Relaxed surfaces of TeZn3O4F4 (P2/m)

Miller indices refer to the conventional cell with roughly a = 9.3 Å, b = 3.1 Å, c = 4.6 Å, beta = 90.5°. A slab's termination, or an adsorbate's site, needn't be the most stable one. Unless it was free, the lattice is the bulk crystal's, which may come from another functional.

A (20-1) slab (16 F, 16 O, 4 Te and 12 Zn atoms), relaxed in r2SCAN+rVV10:
48
Lattice="3.0908 0 0 0 12.9842 0 0 0 26.9871" pbc="T T F"
O 1.545 0.012 7.08
F 1.545 6.506 7.11
Te 0 0.011 8.301
O 0 1.887 8.343
Zn 0 6.483 8.254
O 0 11.11 8.31
F 0 4.396 8.371
F 0 8.598 8.352
Zn 1.545 3.123 8.615
Zn 1.545 9.877 8.551
O 1.545 12.977 9.617
F 1.545 6.483 9.695
F 1.545 3.273 10.591
O 1.545 9.696 10.581
F 0 1.226 11.731
Zn 1.545 6.587 11.672
Zn 1.545 12.875 11.732
F 0 5.255 11.848
O 0 11.584 11.765
Zn 0 3.239 11.918
O 0 7.871 11.865
Te 0 9.728 11.863
O 1.545 9.765 13.114
F 1.545 3.188 13.206
F 1.545 0.043 13.781
O 1.545 6.451 13.873
Te 0 6.487 15.124
O 0 8.344 15.123
F 0 10.961 15.139
Zn 0 12.977 15.069
O 0 4.632 15.222
F 0 2.005 15.256
Zn 1.545 3.341 15.255
Zn 1.545 9.629 15.315
O 1.545 6.519 16.406
F 1.545 12.942 16.396
F 1.545 9.733 17.293
O 1.545 3.238 17.37
Zn 1.545 0.108 18.372
Zn 1.545 6.339 18.436
O 0 1.344 18.644
F 0 7.618 18.635
F 0 11.819 18.616
Te 0 3.221 18.686
O 0 5.105 18.677
Zn 0 9.733 18.733
O 1.545 3.219 19.908
F 1.545 9.709 19.877

A (10-1) slab (12 F, 12 O, 3 Te and 9 Zn atoms), relaxed in r2SCAN+rVV10 with the first 16 atoms held:
36
Lattice="3.0908 0 0 0 10.2996 0 0 0 27.626" pbc="T T F"
F 0 2.247 11.376
O 1.545 7.899 11.682
Zn 1.545 1.009 11.882
F 1.545 4.555 12.004
O 0 10.08 12.248
Te 0 8.329 12.874
O 0 6.578 13.501
F 1.545 1.803 13.745
Zn 1.545 5.349 13.867
O 1.545 8.759 14.067
F 0 4.111 14.373
Zn 0 2.194 14.998
F 0 0.276 15.622
O 1.545 5.928 15.928
Zn 1.545 9.338 16.128
F 1.545 2.584 16.25
F 0 4.04 7.008
O 1.545 9.855 7.396
Zn 1.545 3.034 7.638
O 0 1.748 7.995
Te 0 10.272 8.547
O 0 8.46 9.131
F 1.545 3.801 9.523
Zn 1.545 7.4 9.689
O 1.545 0.331 9.819
F 0 6.088 10.015
Zn 0 4.161 10.739
O 0 8.137 16.487
Te 0 6.397 17.152
O 0 4.632 17.819
Zn 1.545 3.437 18.026
F 1.545 10.212 17.966
O 1.545 6.812 18.311
F 0 2.301 18.767
Zn 0 0.34 19.272
F 1.545 0.283 20.418

A (30-1) slab (16 F, 16 O, 4 Te and 12 Zn atoms), relaxed in r2SCAN+rVV10 with the first 21 atoms held:
48
Lattice="3.0908 0 0 0 16.5808 0 0 0 26.0119" pbc="T T F"
F 1.545 2.183 10.969
Te 0 8.846 11.012
F 1.545 15.509 11.055
O 0 10.671 11.371
Zn 1.545 11.914 11.686
F 0 13.236 11.885
O 1.545 8.604 12.257
Zn 0 15.203 12.331
O 1.545 5.221 12.405
F 0 0.589 12.777
Zn 1.545 1.911 12.976
O 0 3.154 13.291
Te 0 4.979 13.65
F 1.545 14.897 13.607
F 1.545 11.641 13.693
O 0 6.803 14.008
Zn 1.545 8.046 14.323
F 0 9.368 14.523
O 1.545 4.737 14.895
O 1.545 1.353 15.043
Zn 0 11.335 14.969
O 1.545 12.965 7.085
F 0 8.473 7.311
Zn 1.545 9.595 7.736
O 0 10.881 7.945
Te 0 12.722 8.286
F 1.545 2.803 8.461
O 0 14.573 8.64
F 0 0.452 9.126
Zn 1.545 15.721 9.08
Zn 0 2.467 9.556
O 1.545 12.493 9.586
O 1.545 9.065 9.775
F 0 4.574 10.021
Zn 1.545 5.76 10.416
O 0 7.014 10.606
F 0 13.371 15.527
Zn 1.545 14.625 15.561
O 0 15.824 15.997
F 1.545 11.069 16.148
Te 0 1.08 16.337
F 1.545 7.651 16.314
O 0 2.937 16.718
Zn 1.545 4.145 16.84
F 0 5.376 17.379
O 1.545 0.877 17.543
Zn 0 7.428 17.66
F 1.545 7.543 18.794

A (30-1) slab (32 F, 32 O, 8 Te and 24 Zn atoms), relaxed in r2SCAN+rVV10:
96
Lattice="6.1816 0 0 0 16.5808 0 0 0 24.8104" pbc="T T F"
O 1.538 4.226 7.087
O 4.644 4.226 7.087
F 3.091 16.367 7.207
F 0 16.159 7.336
Zn 1.587 0.899 7.799
Zn 4.595 0.899 7.799
O 0 2.081 7.849
O 3.091 2.16 7.882
Zn 0 14.448 8.198
Te 0 3.941 8.284
Te 3.091 3.979 8.288
F 1.618 13.634 8.479
F 4.564 13.634 8.479
O 0 5.769 8.719
O 3.091 5.796 8.714
F 1.531 10.564 8.68
F 4.651 10.564 8.68
Zn 1.536 6.941 9.192
Zn 4.646 6.941 9.192
F 0 8.221 9.212
F 3.091 8.218 9.214
O 1.539 3.646 9.556
O 4.642 3.646 9.556
O 1.565 0.223 9.734
O 4.617 0.223 9.734
Zn 3.091 10.201 9.746
Zn 0 10.218 9.795
Zn 1.596 13.395 10.447
Zn 4.586 13.395 10.447
O 0 14.779 10.448
F 3.091 12.093 10.523
F 0 12.182 10.5
O 3.091 14.726 10.743
Te 0 0.003 10.997
Te 3.091 16.556 11.016
F 1.543 6.732 11.163
F 4.639 6.732 11.163
F 1.541 9.793 11.16
F 4.64 9.793 11.16
O 0 1.831 11.291
O 3.091 1.797 11.362
Zn 1.546 3.096 11.674
Zn 4.636 3.096 11.674
F 0 4.435 11.801
F 3.091 4.435 11.778
O 1.512 16.287 12.223
O 4.669 16.287 12.223
Zn 0 6.356 12.408
Zn 3.091 6.358 12.402
O 1.579 13.007 12.587
O 4.603 13.007 12.587
F 0 8.279 13.032
F 3.091 8.278 13.009
Zn 1.545 9.617 13.136
Zn 4.637 9.617 13.136
O 0 10.916 13.448
O 3.091 10.883 13.519
F 1.548 5.981 13.647
F 4.634 5.981 13.647
F 1.549 2.921 13.65
F 4.632 2.921 13.65
Te 0 12.738 13.795
Te 3.091 12.71 13.814
O 0 14.569 14.067
F 3.091 0.531 14.311
F 0 0.62 14.288
O 3.091 14.515 14.363
Zn 1.495 15.899 14.363
Zn 4.687 15.899 14.363
Zn 3.091 2.496 15.015
Zn 0 2.512 15.064
O 1.526 12.491 15.076
O 4.655 12.491 15.076
O 1.552 9.067 15.254
O 4.63 9.067 15.254
F 0 4.495 15.597
F 3.091 4.492 15.599
Zn 1.555 5.773 15.618
Zn 4.626 5.773 15.618
F 1.56 2.15 16.131
F 4.622 2.15 16.131
O 0 6.917 16.096
O 3.091 6.944 16.092
F 1.473 15.66 16.331
F 4.709 15.66 16.331
Te 0 8.735 16.523
Te 3.091 8.773 16.527
Zn 3.091 14.847 16.613
O 0 10.553 16.928
O 3.091 10.633 16.962
Zn 1.504 11.815 17.011
Zn 4.678 11.815 17.011
F 3.091 13.136 17.474
F 0 12.927 17.604
O 1.553 8.488 17.724
O 4.629 8.488 17.724

A (100) slab (8 F, 8 O, 2 Te and 6 Zn atoms), relaxed in r2SCAN+rVV10 with the first 13 atoms held:
24
Lattice="3.0908 0 0 0 4.6812 0 0 0 32.3498" pbc="T T F"
O 0 3.031 11.358
O 1.545 0.556 11.791
Te 0 4.336 12.683
O 1.545 3.435 13.575
O 0 0.96 14.007
Zn 1.545 1.81 14.968
F 0 2.789 15.877
F 1.545 0.454 16.472
Zn 0 4.163 17.354
F 1.545 3.192 18.235
F 0 0.856 18.83
Zn 1.545 1.836 19.74
O 0 2.685 20.701
F 1.545 0.478 7.026
Zn 0 4.546 7.997
F 1.545 3.427 8.82
F 0 1.158 9.518
Zn 1.545 2.182 10.398
O 1.545 0.216 21.159
Te 0 3.978 22.038
O 1.545 3.048 22.901
O 0 0.537 23.42
Zn 1.545 1.532 24.324
F 0 2.155 25.316

A (20-1) slab (24 F, 24 O, 6 Te and 18 Zn atoms), relaxed in r2SCAN+rVV10 with the first 24 atoms held:
72
Lattice="3.0908 0 0 0 12.9842 0 0 0 33.7235" pbc="T T F"
F 1.545 0.031 13.866
O 1.545 6.466 13.91
Zn 1.545 3.342 15.141
F 0 10.958 15.141
F 0 2.007 15.214
O 0 4.623 15.197
Te 0 6.482 15.178
O 0 8.342 15.158
Zn 1.545 9.623 15.214
Zn 0 12.974 15.178
O 1.545 6.498 16.445
F 1.545 12.934 16.489
F 1.545 9.764 17.235
O 1.545 3.215 17.278
Zn 1.545 0.091 18.51
Te 0 3.231 18.546
O 0 5.091 18.526
F 0 7.707 18.509
Zn 0 9.723 18.546
O 0 1.372 18.565
Zn 1.545 6.372 18.582
F 0 11.74 18.583
O 1.545 3.247 19.814
F 1.545 9.683 19.857
O 1.545 0.024 7.098
F 1.545 6.531 7.137
Te 0 0.026 8.322
O 0 1.904 8.342
F 0 4.413 8.343
Zn 0 6.501 8.282
O 0 11.125 8.325
F 0 8.614 8.356
Zn 1.545 9.893 8.537
Zn 1.545 3.142 8.57
O 1.545 0.013 9.638
F 1.545 6.493 9.724
F 1.545 3.29 10.547
O 1.545 9.719 10.57
Zn 1.545 6.596 11.713
F 0 1.231 11.756
Te 0 9.743 11.846
O 0 11.599 11.776
Zn 1.545 12.89 11.804
Zn 0 3.253 11.855
F 0 5.265 11.853
O 0 7.89 11.861
F 1.545 3.186 13.137
O 1.545 9.778 13.099
F 1.545 6.527 20.586
O 1.545 12.92 20.625
O 0 1.824 21.862
F 0 4.449 21.871
Zn 0 6.461 21.869
Zn 1.545 9.808 21.919
O 0 11.099 21.947
Te 0 12.955 21.878
Zn 1.545 3.118 22.01
F 0 8.483 21.968
F 1.545 6.424 23.177
O 1.545 12.979 23.153
F 1.545 3.22 24
O 1.545 9.701 24.085
Zn 1.545 6.572 25.153
Zn 1.545 12.805 25.187
F 0 1.1 25.367
Zn 0 3.213 25.441
F 0 5.3 25.38
O 0 7.809 25.381
Te 0 9.687 25.401
O 0 11.573 25.398
F 1.545 3.183 26.587
O 1.545 9.69 26.625
